Relaxed structures from a DFT study of these cases:
- a single Cu adatom on Ru(0001), with a quarter layer of O in hcp hollows (2×2)
- a 2-atom Cu cluster on Ru(0001), with a quarter layer of O in hcp hollows (2×2)
- a 3-atom Cu cluster on Ru(0001), with a quarter layer of O in hcp hollows (2×2)
- a 4-atom Cu cluster on Ru(0001), with a quarter layer of O in hcp hollows (2×2)
- a 5-atom Cu cluster on Ru(0001), with a quarter layer of O in hcp hollows (2×2)
- a 6-atom Cu cluster on Ru(0001), with a quarter layer of O in hcp hollows (2×2)

They can include metastable forms and reference structures, such as a clean host or a free molecule. Learned potentials proposed many of the starting structures, and made any amorphous part.

A slab (Cu3O4Ru64), relaxed in r2SCAN+rVV10 with the first 32 atoms held:
71
Lattice="10.788 0 0 -5.394 9.3427 0 0 0 26" pbc="T T F"
Ru -0.004 1.56 2
Ru 2.693 1.56 2
Ru 5.39 1.56 2
Ru 8.087 1.56 2
Ru -1.353 3.896 2
Ru 1.344 3.896 2
Ru 4.041 3.896 2
Ru 6.738 3.896 2
Ru -2.701 6.231 2
Ru -0.004 6.231 2
Ru 2.693 6.231 2
Ru 5.39 6.231 2
Ru -4.05 8.567 2
Ru -1.353 8.567 2
Ru 1.344 8.567 2
Ru 4.041 8.567 2
Ru 1.344 0.781 4.126
Ru 4.041 0.781 4.126
Ru 6.738 0.781 4.126
Ru 9.435 0.781 4.126
Ru -0.004 3.117 4.126
Ru 2.693 3.117 4.126
Ru 5.39 3.117 4.126
Ru 8.087 3.117 4.126
Ru -1.353 5.453 4.126
Ru 1.344 5.453 4.126
Ru 4.041 5.453 4.126
Ru 6.738 5.453 4.126
Ru -2.701 7.788 4.126
Ru -0.004 7.788 4.126
Ru 2.693 7.788 4.126
Ru 5.39 7.788 4.126
Ru -0.002 1.559 6.213
Ru 5.388 1.559 6.213
Ru -2.701 6.234 6.214
Ru 2.693 6.231 6.234
Ru 2.693 1.535 6.261
Ru 8.087 1.516 6.262
Ru -1.317 3.917 6.263
Ru 1.321 3.91 6.271
Ru 4.064 3.91 6.271
Ru 6.702 3.917 6.263
Ru -0.004 6.204 6.271
Ru 5.389 6.204 6.271
Ru -4.029 8.579 6.261
Ru -1.373 8.579 6.261
Ru 1.367 8.579 6.271
Ru 4.018 8.579 6.271
Ru 2.693 3.118 8.267
Ru 8.087 3.114 8.287
Ru -0.003 7.787 8.268
Ru 5.389 7.786 8.268
Ru 1.432 0.73 8.353
Ru 3.953 0.73 8.353
Ru 6.791 0.727 8.38
Ru 9.382 0.727 8.38
Ru 0.016 3.189 8.381
Ru 5.369 3.189 8.381
Ru -1.279 5.433 8.383
Ru 1.269 5.409 8.376
Ru 4.116 5.408 8.376
Ru 6.664 5.433 8.383
Ru -2.701 7.889 8.353
Ru 2.693 7.872 8.373
O 0.067 1.519 9.526
O 5.319 1.52 9.525
O 2.693 6.229 9.508
O -2.701 6.312 9.526
Cu 8.087 1.702 10.388
Cu -1.487 3.809 10.389
Cu 6.872 3.809 10.389

A slab (Cu3O4Ru64), relaxed in r2SCAN+rVV10 with the first 32 atoms held:
71
Lattice="10.788 0 0 -5.394 9.3427 0 0 0 26" pbc="T T F"
Ru -0.004 1.56 2
Ru 2.693 1.56 2
Ru 5.39 1.56 2
Ru 8.087 1.56 2
Ru -1.353 3.896 2
Ru 1.344 3.896 2
Ru 4.041 3.896 2
Ru 6.738 3.896 2
Ru -2.701 6.231 2
Ru -0.004 6.231 2
Ru 2.693 6.231 2
Ru 5.39 6.231 2
Ru -4.05 8.567 2
Ru -1.353 8.567 2
Ru 1.344 8.567 2
Ru 4.041 8.567 2
Ru 1.344 0.781 4.126
Ru 4.041 0.781 4.126
Ru 6.738 0.781 4.126
Ru 9.435 0.781 4.126
Ru -0.004 3.117 4.126
Ru 2.693 3.117 4.126
Ru 5.39 3.117 4.126
Ru 8.087 3.117 4.126
Ru -1.353 5.453 4.126
Ru 1.344 5.453 4.126
Ru 4.041 5.453 4.126
Ru 6.738 5.453 4.126
Ru -2.701 7.788 4.126
Ru -0.004 7.788 4.126
Ru 2.693 7.788 4.126
Ru 5.39 7.788 4.126
Ru -0.003 1.562 6.22
Ru 5.391 1.558 6.228
Ru -2.699 6.23 6.22
Ru 2.691 6.229 6.22
Ru 2.693 1.534 6.276
Ru 8.09 1.536 6.269
Ru -1.334 3.912 6.269
Ru 1.318 3.911 6.272
Ru 4.064 3.908 6.276
Ru 6.713 3.905 6.262
Ru -0.009 6.207 6.269
Ru 5.39 6.192 6.252
Ru -4.016 8.586 6.254
Ru -1.373 8.584 6.262
Ru 1.367 8.576 6.271
Ru 4.002 8.59 6.257
Ru 5.404 7.78 8.237
Ru 2.69 3.118 8.274
Ru 8.087 3.117 8.27
Ru -0.005 7.788 8.27
Ru 1.427 0.735 8.378
Ru 3.964 0.734 8.37
Ru 6.815 0.737 8.37
Ru 9.371 0.745 8.394
Ru -0.01 3.22 8.367
Ru 5.392 3.208 8.37
Ru -1.287 5.415 8.379
Ru 1.252 5.406 8.367
Ru 4.123 5.403 8.376
Ru 6.662 5.407 8.367
Ru -2.7 7.876 8.368
Ru 2.692 7.864 8.395
O 0.022 1.609 9.512
O 5.387 1.562 9.5
O 2.665 6.185 9.509
O -2.724 6.245 9.624
Cu 6.488 7.163 10.445
Cu 4.319 8.426 10.371
Cu 5.286 7.678 12.323

A slab (Cu3O4Ru64), relaxed in RPBE with the first 32 atoms held:
71
Lattice="10.788 0 0 -5.394 9.3427 0 0 0 26" pbc="T T F"
Ru -0.004 1.56 2
Ru 2.693 1.56 2
Ru 5.39 1.56 2
Ru 8.087 1.56 2
Ru -1.353 3.896 2
Ru 1.344 3.896 2
Ru 4.041 3.896 2
Ru 6.738 3.896 2
Ru -2.701 6.231 2
Ru -0.004 6.231 2
Ru 2.693 6.231 2
Ru 5.39 6.231 2
Ru -4.05 8.567 2
Ru -1.353 8.567 2
Ru 1.344 8.567 2
Ru 4.041 8.567 2
Ru 1.344 0.781 4.126
Ru 4.041 0.781 4.126
Ru 6.738 0.781 4.126
Ru 9.435 0.781 4.126
Ru -0.004 3.117 4.126
Ru 2.693 3.117 4.126
Ru 5.39 3.117 4.126
Ru 8.087 3.117 4.126
Ru -1.353 5.453 4.126
Ru 1.344 5.453 4.126
Ru 4.041 5.453 4.126
Ru 6.738 5.453 4.126
Ru -2.701 7.788 4.126
Ru -0.004 7.788 4.126
Ru 2.693 7.788 4.126
Ru 5.39 7.788 4.126
Ru 2.695 1.538 6.319
Ru 8.086 1.538 6.319
Ru -0.003 1.562 6.263
Ru 5.391 1.559 6.264
Ru -1.333 3.906 6.313
Ru 1.325 3.906 6.313
Ru 4.061 3.904 6.319
Ru 6.72 3.905 6.319
Ru -2.699 6.229 6.263
Ru -0.004 6.209 6.313
Ru 2.691 6.229 6.263
Ru 5.39 6.203 6.312
Ru -4.025 8.58 6.311
Ru -1.37 8.578 6.319
Ru 1.363 8.578 6.319
Ru 4.017 8.581 6.311
Ru 2.688 3.12 8.357
Ru 8.092 3.12 8.357
Ru -0.004 7.782 8.357
Ru 5.39 7.788 8.388
Ru 3.971 0.74 8.464
Ru 6.81 0.74 8.464
Ru 1.422 0.756 8.468
Ru 9.359 0.756 8.468
Ru -0.004 3.203 8.462
Ru 5.39 3.198 8.464
Ru -1.277 5.409 8.462
Ru 1.27 5.409 8.462
Ru 4.102 5.398 8.468
Ru 6.679 5.398 8.468
Ru -2.683 7.867 8.469
Ru 2.676 7.867 8.469
O 5.391 1.559 9.643
O -0.004 1.608 9.764
O -2.659 6.207 9.764
O 2.651 6.206 9.764
Cu 4.191 7.095 10.651
Cu 6.59 7.095 10.651
Cu 5.39 9.173 10.651

A slab (Cu3O4Ru64), relaxed in PBEsol with the first 32 atoms held:
71
Lattice="10.788 0 0 -5.394 9.3427 0 0 0 26" pbc="T T F"
Ru -0.004 1.56 2
Ru 2.693 1.56 2
Ru 5.39 1.56 2
Ru 8.087 1.56 2
Ru -1.353 3.896 2
Ru 1.344 3.896 2
Ru 4.041 3.896 2
Ru 6.738 3.896 2
Ru -2.701 6.231 2
Ru -0.004 6.231 2
Ru 2.693 6.231 2
Ru 5.39 6.231 2
Ru -4.05 8.567 2
Ru -1.353 8.567 2
Ru 1.344 8.567 2
Ru 4.041 8.567 2
Ru 1.344 0.781 4.126
Ru 4.041 0.781 4.126
Ru 6.738 0.781 4.126
Ru 9.435 0.781 4.126
Ru -0.004 3.117 4.126
Ru 2.693 3.117 4.126
Ru 5.39 3.117 4.126
Ru 8.087 3.117 4.126
Ru -1.353 5.453 4.126
Ru 1.344 5.453 4.126
Ru 4.041 5.453 4.126
Ru 6.738 5.453 4.126
Ru -2.701 7.788 4.126
Ru -0.004 7.788 4.126
Ru 2.693 7.788 4.126
Ru 5.39 7.788 4.126
Ru -0.003 1.563 6.217
Ru 5.391 1.559 6.219
Ru -2.697 6.229 6.218
Ru 2.69 6.229 6.218
Ru 5.39 6.193 6.245
Ru -4.016 8.585 6.245
Ru 4.009 8.585 6.245
Ru 2.696 1.538 6.258
Ru 8.085 1.538 6.258
Ru -1.33 3.908 6.257
Ru 1.323 3.908 6.257
Ru 4.062 3.903 6.258
Ru 6.719 3.904 6.258
Ru -0.004 6.206 6.257
Ru -1.37 8.58 6.258
Ru 1.363 8.579 6.258
Ru 2.688 3.119 8.258
Ru 8.092 3.119 8.258
Ru -0.004 7.782 8.258
Ru 5.39 7.788 8.255
Ru 3.968 0.738 8.351
Ru 6.814 0.738 8.351
Ru 1.43 0.753 8.357
Ru 9.352 0.753 8.357
Ru -0.004 3.208 8.358
Ru 5.39 3.202 8.351
Ru -1.273 5.407 8.358
Ru 1.266 5.407 8.358
Ru 4.108 5.393 8.357
Ru 6.673 5.393 8.357
Ru -2.682 7.875 8.357
Ru 2.675 7.874 8.357
O 5.391 1.559 9.471
O -0.003 1.587 9.591
O -2.676 6.217 9.591
O 2.67 6.216 9.591
Cu 4.209 7.105 10.418
Cu 6.572 7.105 10.418
Cu 5.391 9.152 10.418

A slab (Cu3O4Ru64), relaxed in RPBE with the first 32 atoms held:
71
Lattice="10.788 0 0 -5.394 9.3427 0 0 0 26" pbc="T T F"
Ru -0.004 1.56 2
Ru 2.693 1.56 2
Ru 5.39 1.56 2
Ru 8.087 1.56 2
Ru -1.353 3.896 2
Ru 1.344 3.896 2
Ru 4.041 3.896 2
Ru 6.738 3.896 2
Ru -2.701 6.231 2
Ru -0.004 6.231 2
Ru 2.693 6.231 2
Ru 5.39 6.231 2
Ru -4.05 8.567 2
Ru -1.353 8.567 2
Ru 1.344 8.567 2
Ru 4.041 8.567 2
Ru 1.344 0.781 4.126
Ru 4.041 0.781 4.126
Ru 6.738 0.781 4.126
Ru 9.435 0.781 4.126
Ru -0.004 3.117 4.126
Ru 2.693 3.117 4.126
Ru 5.39 3.117 4.126
Ru 8.087 3.117 4.126
Ru -1.353 5.453 4.126
Ru 1.344 5.453 4.126
Ru 4.041 5.453 4.126
Ru 6.738 5.453 4.126
Ru -2.701 7.788 4.126
Ru -0.004 7.788 4.126
Ru 2.693 7.788 4.126
Ru 5.39 7.788 4.126
Ru 2.693 1.536 6.326
Ru 8.09 1.538 6.321
Ru -0.004 1.561 6.259
Ru 5.391 1.559 6.268
Ru -1.336 3.909 6.316
Ru 1.324 3.907 6.322
Ru 4.062 3.907 6.326
Ru 6.718 3.905 6.315
Ru -2.7 6.231 6.261
Ru -0.007 6.21 6.316
Ru 2.691 6.23 6.26
Ru 5.39 6.2 6.309
Ru -4.023 8.582 6.31
Ru -1.371 8.58 6.315
Ru 1.365 8.574 6.323
Ru 4.009 8.585 6.315
Ru 5.399 7.783 8.349
Ru 2.692 3.117 8.362
Ru 8.087 3.118 8.359
Ru -0.005 7.787 8.36
Ru 1.42 0.742 8.475
Ru 3.972 0.738 8.468
Ru 6.805 0.743 8.468
Ru 9.377 0.749 8.501
Ru -0.007 3.211 8.459
Ru 5.392 3.198 8.467
Ru -1.293 5.418 8.469
Ru 1.261 5.408 8.459
Ru 4.113 5.406 8.473
Ru 6.672 5.413 8.47
Ru -2.701 7.864 8.471
Ru 2.691 7.856 8.5
O 0.026 1.623 9.664
O 5.385 1.563 9.655
O 2.654 6.175 9.661
O -2.705 6.234 9.775
Cu 6.482 7.167 10.648
Cu 4.296 8.432 10.573
Cu 5.326 7.773 12.614

A slab (Cu3O4Ru64), relaxed in PBEsol with the first 32 atoms held:
71
Lattice="10.788 0 0 -5.394 9.3427 0 0 0 26" pbc="T T F"
Ru -0.004 1.56 2
Ru 2.693 1.56 2
Ru 5.39 1.56 2
Ru 8.087 1.56 2
Ru -1.353 3.896 2
Ru 1.344 3.896 2
Ru 4.041 3.896 2
Ru 6.738 3.896 2
Ru -2.701 6.231 2
Ru -0.004 6.231 2
Ru 2.693 6.231 2
Ru 5.39 6.231 2
Ru -4.05 8.567 2
Ru -1.353 8.567 2
Ru 1.344 8.567 2
Ru 4.041 8.567 2
Ru 1.344 0.781 4.126
Ru 4.041 0.781 4.126
Ru 6.738 0.781 4.126
Ru 9.435 0.781 4.126
Ru -0.004 3.117 4.126
Ru 2.693 3.117 4.126
Ru 5.39 3.117 4.126
Ru 8.087 3.117 4.126
Ru -1.353 5.453 4.126
Ru 1.344 5.453 4.126
Ru 4.041 5.453 4.126
Ru 6.738 5.453 4.126
Ru -2.701 7.788 4.126
Ru -0.004 7.788 4.126
Ru 2.693 7.788 4.126
Ru 5.39 7.788 4.126
Ru -0.004 1.562 6.215
Ru 5.391 1.559 6.223
Ru -2.7 6.23 6.215
Ru 2.691 6.23 6.216
Ru 5.391 6.193 6.244
Ru -4.017 8.585 6.245
Ru 4.004 8.589 6.248
Ru 2.693 1.535 6.266
Ru 8.09 1.537 6.261
Ru -1.335 3.911 6.259
Ru 1.321 3.909 6.262
Ru 4.063 3.907 6.266
Ru 6.716 3.904 6.255
Ru -0.009 6.208 6.259
Ru -1.371 8.582 6.254
Ru 1.366 8.575 6.262
Ru 5.404 7.78 8.227
Ru 2.691 3.118 8.262
Ru 8.087 3.117 8.26
Ru -0.005 7.788 8.26
Ru 1.423 0.738 8.363
Ru 3.968 0.736 8.355
Ru 6.809 0.74 8.356
Ru 9.374 0.747 8.382
Ru -0.009 3.216 8.351
Ru 5.392 3.203 8.355
Ru -1.292 5.417 8.362
Ru 1.256 5.408 8.351
Ru 4.118 5.405 8.361
Ru 6.667 5.409 8.355
Ru -2.7 7.871 8.356
Ru 2.693 7.861 8.382
O 0.022 1.612 9.492
O 5.386 1.562 9.483
O 2.662 6.183 9.489
O -2.72 6.243 9.605
Cu 6.487 7.164 10.421
Cu 4.318 8.424 10.353
Cu 5.3 7.694 12.305

A slab (Cu4O4Ru64), relaxed in r2SCAN+rVV10 with the first 32 atoms held:
72
Lattice="10.788 0 0 -5.394 9.3427 0 0 0 26" pbc="T T F"
Ru -0.004 1.56 2
Ru 2.693 1.56 2
Ru 5.39 1.56 2
Ru 8.087 1.56 2
Ru -1.353 3.896 2
Ru 1.344 3.896 2
Ru 4.041 3.896 2
Ru 6.738 3.896 2
Ru -2.701 6.231 2
Ru -0.004 6.231 2
Ru 2.693 6.231 2
Ru 5.39 6.231 2
Ru -4.05 8.567 2
Ru -1.353 8.567 2
Ru 1.344 8.567 2
Ru 4.041 8.567 2
Ru 1.344 0.781 4.126
Ru 4.041 0.781 4.126
Ru 6.738 0.781 4.126
Ru 9.435 0.781 4.126
Ru -0.004 3.117 4.126
Ru 2.693 3.117 4.126
Ru 5.39 3.117 4.126
Ru 8.087 3.117 4.126
Ru -1.353 5.453 4.126
Ru 1.344 5.453 4.126
Ru 4.041 5.453 4.126
Ru 6.738 5.453 4.126
Ru -2.701 7.788 4.126
Ru -0.004 7.788 4.126
Ru 2.693 7.788 4.126
Ru 5.39 7.788 4.126
Ru -0.009 1.562 6.221
Ru 5.394 1.566 6.226
Ru -2.705 6.224 6.226
Ru 2.695 6.23 6.225
Ru -1.382 8.584 6.237
Ru 2.683 1.538 6.263
Ru 8.087 1.534 6.262
Ru -1.331 3.908 6.262
Ru 1.324 3.905 6.264
Ru 4.062 3.913 6.266
Ru 6.713 3.91 6.262
Ru -0.004 6.194 6.254
Ru 5.385 6.205 6.266
Ru -4.035 8.586 6.263
Ru 1.376 8.585 6.254
Ru 4.023 8.579 6.264
Ru 2.696 3.118 8.272
Ru 8.083 3.119 8.262
Ru -0.005 7.789 8.266
Ru 5.39 7.785 8.273
Ru 1.413 0.742 8.39
Ru 6.832 0.74 8.376
Ru 9.36 0.734 8.365
Ru 3.981 0.778 8.355
Ru -0.001 3.206 8.365
Ru 5.39 3.218 8.369
Ru -1.27 5.392 8.376
Ru 1.276 5.392 8.372
Ru 4.123 5.405 8.378
Ru 6.651 5.402 8.37
Ru -2.728 7.842 8.356
Ru 2.711 7.877 8.372
O -0.034 1.577 9.502
O 5.458 1.615 9.604
O -2.715 6.145 9.604
O 2.706 6.224 9.614
Cu 1.142 7.126 10.44
Cu -2.587 9.28 10.42
Cu -1.252 7.151 10.475
Cu -0.076 9.187 10.475

A slab (Cu4O4Ru64), relaxed in r2SCAN+rVV10 with the first 32 atoms held:
72
Lattice="10.788 0 0 -5.394 9.3427 0 0 0 26" pbc="T T F"
Ru -0.004 1.56 2
Ru 2.693 1.56 2
Ru 5.39 1.56 2
Ru 8.087 1.56 2
Ru -1.353 3.896 2
Ru 1.344 3.896 2
Ru 4.041 3.896 2
Ru 6.738 3.896 2
Ru -2.701 6.231 2
Ru -0.004 6.231 2
Ru 2.693 6.231 2
Ru 5.39 6.231 2
Ru -4.05 8.567 2
Ru -1.353 8.567 2
Ru 1.344 8.567 2
Ru 4.041 8.567 2
Ru 1.344 0.781 4.126
Ru 4.041 0.781 4.126
Ru 6.738 0.781 4.126
Ru 9.435 0.781 4.126
Ru -0.004 3.117 4.126
Ru 2.693 3.117 4.126
Ru 5.39 3.117 4.126
Ru 8.087 3.117 4.126
Ru -1.353 5.453 4.126
Ru 1.344 5.453 4.126
Ru 4.041 5.453 4.126
Ru 6.738 5.453 4.126
Ru -2.701 7.788 4.126
Ru -0.004 7.788 4.126
Ru 2.693 7.788 4.126
Ru 5.39 7.788 4.126
Ru -0.007 1.565 6.216
Ru 5.387 1.562 6.238
Ru -2.701 6.231 6.216
Ru 2.686 6.231 6.217
Ru 2.691 1.534 6.264
Ru 8.084 1.534 6.264
Ru -1.332 3.91 6.262
Ru 1.321 3.909 6.261
Ru 4.063 3.91 6.264
Ru 6.714 3.909 6.263
Ru -0.006 6.206 6.262
Ru 5.388 6.19 6.261
Ru -4.015 8.589 6.261
Ru -1.376 8.581 6.264
Ru 1.365 8.582 6.264
Ru 4.004 8.588 6.26
Ru 2.695 3.116 8.266
Ru 8.083 3.116 8.266
Ru -0.005 7.792 8.266
Ru 5.388 7.789 8.263
Ru 3.965 0.739 8.373
Ru 6.808 0.741 8.373
Ru 1.41 0.754 8.388
Ru 9.363 0.752 8.388
Ru -0.006 3.219 8.356
Ru 5.388 3.204 8.373
Ru -1.269 5.404 8.355
Ru 1.256 5.403 8.356
Ru 4.098 5.41 8.388
Ru 6.676 5.408 8.389
Ru -2.694 7.865 8.389
Ru 2.682 7.865 8.388
O -0.007 1.643 9.531
O 5.386 1.562 9.509
O -2.634 6.192 9.531
O 2.62 6.192 9.531
Cu 5.388 6.356 10.404
Cu -4.158 8.507 10.403
Cu 4.145 8.506 10.403
Cu 5.387 7.79 12.286

A slab (Cu4O4Ru64), relaxed in r2SCAN+rVV10 with the first 32 atoms held:
72
Lattice="10.788 0 0 -5.394 9.3427 0 0 0 26" pbc="T T F"
Ru -0.004 1.56 2
Ru 2.693 1.56 2
Ru 5.39 1.56 2
Ru 8.087 1.56 2
Ru -1.353 3.896 2
Ru 1.344 3.896 2
Ru 4.041 3.896 2
Ru 6.738 3.896 2
Ru -2.701 6.231 2
Ru -0.004 6.231 2
Ru 2.693 6.231 2
Ru 5.39 6.231 2
Ru -4.05 8.567 2
Ru -1.353 8.567 2
Ru 1.344 8.567 2
Ru 4.041 8.567 2
Ru 1.344 0.781 4.126
Ru 4.041 0.781 4.126
Ru 6.738 0.781 4.126
Ru 9.435 0.781 4.126
Ru -0.004 3.117 4.126
Ru 2.693 3.117 4.126
Ru 5.39 3.117 4.126
Ru 8.087 3.117 4.126
Ru -1.353 5.453 4.126
Ru 1.344 5.453 4.126
Ru 4.041 5.453 4.126
Ru 6.738 5.453 4.126
Ru -2.701 7.788 4.126
Ru -0.004 7.788 4.126
Ru 2.693 7.788 4.126
Ru 5.39 7.788 4.126
Ru 0.005 1.565 6.236
Ru 2.708 1.558 6.248
Ru 5.386 1.558 6.216
Ru 8.065 1.561 6.248
Ru -1.361 3.913 6.249
Ru 1.35 3.909 6.248
Ru -2.696 6.234 6.22
Ru 2.69 6.228 6.215
Ru 4.032 8.547 6.247
Ru -4.039 8.551 6.25
Ru 4.054 3.903 6.265
Ru 6.73 3.902 6.268
Ru -0.006 6.211 6.277
Ru 5.391 6.22 6.269
Ru -1.371 8.576 6.276
Ru 1.361 8.576 6.276
Ru 1.396 0.751 8.309
Ru 9.419 0.772 8.281
Ru 2.641 3.087 8.3
Ru 8.139 3.086 8.311
Ru -0.005 3.176 8.308
Ru -0.002 7.789 8.288
Ru 5.389 7.849 8.312
Ru 3.968 0.739 8.37
Ru 6.795 0.742 8.383
Ru 5.391 3.21 8.373
Ru -1.272 5.403 8.375
Ru 1.271 5.41 8.37
Ru 4.122 5.407 8.373
Ru 6.661 5.407 8.374
Ru -2.703 7.882 8.375
Ru 2.687 7.856 8.383
O 5.361 1.583 9.506
O -2.7 6.232 9.491
O 2.697 6.194 9.507
Cu 0.008 0.058 10.39
Cu 8.276 0.108 10.384
Cu -1.299 2.319 10.39
Cu 1.309 2.317 10.353
O 0.031 1.58 11.494

A slab (Cu4O4Ru64), relaxed in RPBE with the first 32 atoms held:
72
Lattice="10.788 0 0 -5.394 9.3427 0 0 0 26" pbc="T T F"
Ru -0.004 1.56 2
Ru 2.693 1.56 2
Ru 5.39 1.56 2
Ru 8.087 1.56 2
Ru -1.353 3.896 2
Ru 1.344 3.896 2
Ru 4.041 3.896 2
Ru 6.738 3.896 2
Ru -2.701 6.231 2
Ru -0.004 6.231 2
Ru 2.693 6.231 2
Ru 5.39 6.231 2
Ru -4.05 8.567 2
Ru -1.353 8.567 2
Ru 1.344 8.567 2
Ru 4.041 8.567 2
Ru 1.344 0.781 4.126
Ru 4.041 0.781 4.126
Ru 6.738 0.781 4.126
Ru 9.435 0.781 4.126
Ru -0.004 3.117 4.126
Ru 2.693 3.117 4.126
Ru 5.39 3.117 4.126
Ru 8.087 3.117 4.126
Ru -1.353 5.453 4.126
Ru 1.344 5.453 4.126
Ru 4.041 5.453 4.126
Ru 6.738 5.453 4.126
Ru -2.701 7.788 4.126
Ru -0.004 7.788 4.126
Ru 2.693 7.788 4.126
Ru 5.39 7.788 4.126
Ru 2.689 1.539 6.318
Ru 8.087 1.536 6.312
Ru -0.006 1.56 6.26
Ru 5.393 1.562 6.269
Ru -1.332 3.907 6.312
Ru 1.329 3.904 6.317
Ru 4.059 3.908 6.31
Ru 6.72 3.906 6.305
Ru -2.701 6.227 6.269
Ru -0.003 6.204 6.312
Ru 2.696 6.229 6.265
Ru 5.388 6.21 6.31
Ru -4.033 8.581 6.318
Ru -1.372 8.578 6.298
Ru 1.368 8.579 6.311
Ru 4.026 8.576 6.317
Ru 8.085 3.118 8.348
Ru 2.698 3.119 8.361
Ru -0.002 7.787 8.384
Ru 5.391 7.783 8.361
Ru 1.401 0.749 8.487
Ru 6.823 0.746 8.475
Ru 9.368 0.739 8.46
Ru 3.994 0.781 8.463
Ru -0.001 3.196 8.46
Ru 5.392 3.205 8.453
Ru -1.28 5.397 8.475
Ru 1.29 5.399 8.469
Ru 4.118 5.409 8.462
Ru 6.663 5.407 8.453
Ru -2.725 7.83 8.464
Ru 2.712 7.862 8.47
O -0.039 1.58 9.655
O 5.476 1.647 9.76
O -2.733 6.114 9.76
O 2.734 6.208 9.767
Cu 1.162 7.114 10.639
Cu -2.63 9.304 10.591
Cu -1.267 7.138 10.676
Cu -0.072 9.207 10.675

A slab (Cu4O4Ru64), relaxed in PBEsol with the first 32 atoms held:
72
Lattice="10.788 0 0 -5.394 9.3427 0 0 0 26" pbc="T T F"
Ru -0.004 1.56 2
Ru 2.693 1.56 2
Ru 5.39 1.56 2
Ru 8.087 1.56 2
Ru -1.353 3.896 2
Ru 1.344 3.896 2
Ru 4.041 3.896 2
Ru 6.738 3.896 2
Ru -2.701 6.231 2
Ru -0.004 6.231 2
Ru 2.693 6.231 2
Ru 5.39 6.231 2
Ru -4.05 8.567 2
Ru -1.353 8.567 2
Ru 1.344 8.567 2
Ru 4.041 8.567 2
Ru 1.344 0.781 4.126
Ru 4.041 0.781 4.126
Ru 6.738 0.781 4.126
Ru 9.435 0.781 4.126
Ru -0.004 3.117 4.126
Ru 2.693 3.117 4.126
Ru 5.39 3.117 4.126
Ru 8.087 3.117 4.126
Ru -1.353 5.453 4.126
Ru 1.344 5.453 4.126
Ru 4.041 5.453 4.126
Ru 6.738 5.453 4.126
Ru -2.701 7.788 4.126
Ru -0.004 7.788 4.126
Ru 2.693 7.788 4.126
Ru 5.39 7.788 4.126
Ru -0.006 1.561 6.216
Ru 5.397 1.564 6.22
Ru -2.702 6.223 6.22
Ru -0.003 6.195 6.246
Ru 2.697 6.229 6.22
Ru -1.378 8.581 6.231
Ru 1.376 8.584 6.246
Ru 2.686 1.538 6.255
Ru 8.088 1.535 6.254
Ru -1.331 3.906 6.254
Ru 1.328 3.904 6.257
Ru 4.061 3.91 6.255
Ru 6.718 3.907 6.252
Ru 5.387 6.206 6.256
Ru -4.034 8.583 6.255
Ru 4.026 8.577 6.257
Ru 9.365 0.736 8.349
Ru 3.989 0.781 8.344
Ru 2.697 3.118 8.263
Ru 8.085 3.118 8.252
Ru 0 3.2 8.349
Ru -2.727 7.833 8.344
Ru -0.002 7.787 8.256
Ru 5.391 7.784 8.263
Ru 1.411 0.743 8.376
Ru 6.829 0.743 8.364
Ru 5.391 3.211 8.35
Ru -1.274 5.393 8.364
Ru 1.284 5.394 8.359
Ru 4.12 5.407 8.359
Ru 6.657 5.404 8.35
Ru 2.713 7.87 8.359
O -0.032 1.576 9.483
O 5.461 1.623 9.588
O -2.72 6.138 9.588
O 2.715 6.218 9.597
Cu -1.248 7.149 10.445
Cu 1.145 7.124 10.411
Cu -0.072 9.185 10.445
Cu -2.581 9.276 10.395

A slab (Cu4O4Ru64), relaxed in RPBE with the first 32 atoms held:
72
Lattice="10.788 0 0 -5.394 9.3427 0 0 0 26" pbc="T T F"
Ru -0.004 1.56 2
Ru 2.693 1.56 2
Ru 5.39 1.56 2
Ru 8.087 1.56 2
Ru -1.353 3.896 2
Ru 1.344 3.896 2
Ru 4.041 3.896 2
Ru 6.738 3.896 2
Ru -2.701 6.231 2
Ru -0.004 6.231 2
Ru 2.693 6.231 2
Ru 5.39 6.231 2
Ru -4.05 8.567 2
Ru -1.353 8.567 2
Ru 1.344 8.567 2
Ru 4.041 8.567 2
Ru 1.344 0.781 4.126
Ru 4.041 0.781 4.126
Ru 6.738 0.781 4.126
Ru 9.435 0.781 4.126
Ru -0.004 3.117 4.126
Ru 2.693 3.117 4.126
Ru 5.39 3.117 4.126
Ru 8.087 3.117 4.126
Ru -1.353 5.453 4.126
Ru 1.344 5.453 4.126
Ru 4.041 5.453 4.126
Ru 6.738 5.453 4.126
Ru -2.701 7.788 4.126
Ru -0.004 7.788 4.126
Ru 2.693 7.788 4.126
Ru 5.39 7.788 4.126
Ru 2.693 1.537 6.317
Ru 8.088 1.537 6.317
Ru -0.003 1.562 6.257
Ru 5.391 1.559 6.277
Ru -1.335 3.905 6.307
Ru 1.327 3.906 6.307
Ru 4.061 3.906 6.317
Ru 6.719 3.907 6.317
Ru -2.698 6.229 6.258
Ru -0.004 6.211 6.307
Ru 2.692 6.229 6.258
Ru 5.39 6.2 6.319
Ru -4.023 8.582 6.319
Ru -1.372 8.578 6.317
Ru 1.365 8.577 6.317
Ru 4.015 8.582 6.319
Ru 2.695 3.116 8.355
Ru 8.085 3.116 8.355
Ru -0.004 3.209 8.445
Ru -1.271 5.405 8.445
Ru 1.265 5.406 8.445
Ru -0.004 7.79 8.355
Ru 5.39 7.788 8.378
Ru 3.979 0.745 8.47
Ru 6.803 0.744 8.471
Ru 1.408 0.756 8.49
Ru 9.374 0.757 8.49
Ru 5.39 3.189 8.47
Ru 4.095 5.409 8.49
Ru 6.687 5.41 8.49
Ru -2.69 7.854 8.49
Ru 2.683 7.854 8.491
O 5.391 1.559 9.667
O -0.003 1.66 9.678
O -2.612 6.18 9.678
O 2.607 6.18 9.678
Cu 5.391 6.326 10.592
Cu -4.131 8.519 10.592
Cu 4.124 8.52 10.592
Cu 5.389 7.789 12.557
